Relaxed crystal structures

YPtSb (F-43m), relaxed in r2SCAN:
{"group": "F-43m", "cell": {"a": 6.656}, "sites": [["Y", "4a", 0, 0, 0], ["Sb", "4c", 0.25, 0.25, 0.25], ["Pt", "4b", 0.5, 0.5, 0.5]]}

HfPtGe (F-43m), relaxed in r2SCANh:
{"group": "F-43m", "cell": {"a": 6.125}, "sites": [["Hf", "4a", 0, 0, 0], ["Pt", "4c", 0.25, 0.25, 0.25], ["Ge", "4b", 0.5, 0.5, 0.5]]}

SmPtSb (F-43m), relaxed in r2SCAN:
{"group": "F-43m", "cell": {"a": 6.665}, "sites": [["Sm", "4a", 0, 0, 0], ["Pt", "4c", 0.25, 0.25, 0.25], ["Sb", "4b", 0.5, 0.5, 0.5]]}

CaPtTe (F-43m), relaxed in r2SCAN:
{"group": "F-43m", "cell": {"a": 6.636}, "sites": [["Ca", "4a", 0, 0, 0], ["Pt", "4c", 0.25, 0.25, 0.25], ["Te", "4b", 0.5, 0.5, 0.5]]}

NdPtSb (F-43m), relaxed in r2SCAN:
{"group": "F-43m", "cell": {"a": 6.731}, "sites": [["Nd", "4a", 0, 0, 0], ["Pt", "4c", 0.25, 0.25, 0.25], ["Sb", "4b", 0.5, 0.5, 0.5]]}
